Relaxed crystal structures

CeSnSe4 (Imm2), relaxed in r2SCAN+rVV10:
{"group": "Imm2", "cell": {"a": 4.116, "b": 5.812, "c": 14.099}, "sites": [["Ce", "2a", 0, 0, 0], ["Sn", "2a", 0, 0, 0.3232], ["Se", "2b", 0, 0.5, 0.357], ["Se", "2b", 0, 0.5, 0.9526], ["Se", "4d", 0, 0.2978, 0.626]]}

SnGeSe2 (Pmn21), relaxed in r2SCAN+rVV10:
{"group": "Pmn2_1", "cell": {"a": 3.957, "b": 11.177, "c": 4.582}, "sites": [["Sn", "2a", 0, 0.8615, 0.09], ["Se", "2a", 0, 0.1057, -0.0025], ["Ge", "2a", 0, 0.3769, 0.3558], ["Se", "2a", 0, 0.5985, 0.4948]]}

Ga2SnSe3 (P3m1), relaxed in r2SCAN+rVV10:
{"group": "P3m1", "cell": {"a": 3.792, "c": 13.005}, "sites": [["Se", "1a", 0, 0, 0], ["Ga", "1b", "1/3", "2/3", 0.0883], ["Ga", "1b", "1/3", "2/3", 0.2754], ["Se", "1a", 0, 0, 0.3626], ["Se", "1b", "1/3", "2/3", 0.6105], ["Sn", "1c", "2/3", "1/3", 0.7315]]}

Ga2SnTeSe2 (P3m1), relaxed in r2SCAN+rVV10:
{"group": "P3m1", "cell": {"a": 3.88, "c": 13.279}, "sites": [["Se", "1a", 0, 0, 0], ["Ga", "1b", "1/3", "2/3", 0.0832], ["Ga", "1b", "1/3", "2/3", 0.2667], ["Se", "1a", 0, 0, 0.3494], ["Te", "1b", "1/3", "2/3", 0.6061], ["Sn", "1c", "2/3", "1/3", 0.7396]]}

Hf2SnTeSe4 (P3m1), relaxed in r2SCAN+rVV10:
{"group": "P3m1", "cell": {"a": 3.821, "c": 17.64}, "sites": [["Se", "1b", "1/3", "2/3", 0], ["Hf", "1a", 0, 0, 0.0873], ["Se", "1c", "2/3", "1/3", 0.1737], ["Se", "1b", "1/3", "2/3", 0.3492], ["Hf", "1a", 0, 0, 0.4358], ["Se", "1c", "2/3", "1/3", 0.5226], ["Te", "1a", 0, 0, 0.7123], ["Sn", "1c", "2/3", "1/3", 0.815]]}

CsSnAsSe3 (R3m), relaxed in r2SCAN+rVV10:
{"group": "R3m", "cell": {"a": 7.447, "c": 12.496}, "sites": [["Cs", "3a", 0, 0, 0], ["Sn", "3a", 0, 0, 0.2976], ["As", "3a", 0, 0, 0.5367], ["Se", "9b", 0.1625, -0.1625, 0.4367]]}

CsSnSbSe3 (R3m), relaxed in r2SCAN+rVV10:
{"group": "R3m", "cell": {"a": 7.627, "c": 12.366}, "sites": [["Cs", "3a", 0, 0, 0], ["Sn", "3a", 0, 0, 0.3019], ["Sb", "3a", 0, 0, 0.5566], ["Se", "9b", 0.1637, -0.1637, 0.436]]}

CsSnSbSe3 (Cm), relaxed in r2SCAN+rVV10:
{"group": "Cm", "cell": {"a": 9.228, "b": 7.736, "c": 6.061, "beta": 105.65}, "sites": [["Cs", "2a", 0, 0, 0], ["Sn", "2a", 0.3128, 0, 0.7011], ["Sb", "2a", 0.5889, 0, 0.407], ["Se", "2a", 0.594, 0, 0.9862], ["Se", "4b", 0.3924, 0.2383, 0.4294]]}

RbSnAsSe3 (Cm), relaxed in r2SCAN+rVV10:
{"group": "Cm", "cell": {"a": 9.082, "b": 7.468, "c": 5.784, "beta": 103.3}, "sites": [["Rb", "2a", 0, 0, 0], ["Sn", "2a", 0.3256, 0, 0.7372], ["As", "2a", 0.5902, 0, 0.4186], ["Se", "2a", 0.6093, 0, 1.0149], ["Se", "4b", 0.4124, 0.2374, 0.4429]]}

RbSnBSe3 (Cm), relaxed in r2SCAN+rVV10:
{"group": "Cm", "cell": {"a": 8.815, "b": 7.213, "c": 6.002, "beta": 100.38}, "sites": [["Rb", "2a", 0, 0, 0], ["Sn", "2a", 0.349, 0, 0.7387], ["B", "2a", 0.5203, 0, 0.3288], ["Se", "2a", 0.612, 0, 0.052], ["Se", "4b", 0.4693, 0.2315, 0.4645]]}

Ga2SnTeSe2 (P3m1), relaxed in r2SCAN+rVV10:
{"group": "P3m1", "cell": {"a": 3.918, "c": 13.003}, "sites": [["Te", "1a", 0, 0, 0], ["Ga", "1b", "1/3", "2/3", 0.1023], ["Ga", "1b", "1/3", "2/3", 0.2892], ["Se", "1a", 0, 0, 0.372], ["Se", "1b", "1/3", "2/3", 0.6147], ["Sn", "1c", "2/3", "1/3", 0.7315]]}

Ga2SnTeSe2 (P3m1), relaxed in r2SCAN+rVV10:
{"group": "P3m1", "cell": {"a": 3.879, "c": 26.583}, "sites": [["Se", "1a", 0, 0, 0], ["Ga", "1b", "1/3", "2/3", 0.0416], ["Ga", "1b", "1/3", "2/3", 0.1333], ["Se", "1a", 0, 0, 0.1745], ["Se", "1b", "1/3", "2/3", 0.2957], ["Ga", "1c", "2/3", "1/3", 0.3371], ["Ga", "1c", "2/3", "1/3", 0.4288], ["Se", "1b", "1/3", "2/3", 0.4701], ["Te", "1c", "2/3", "1/3", 0.5983], ["Sn", "1a", 0, 0, 0.665], ["Te", "1b", "1/3", "2/3", 0.8031], ["Sn", "1c", "2/3", "1/3", 0.8699]]}
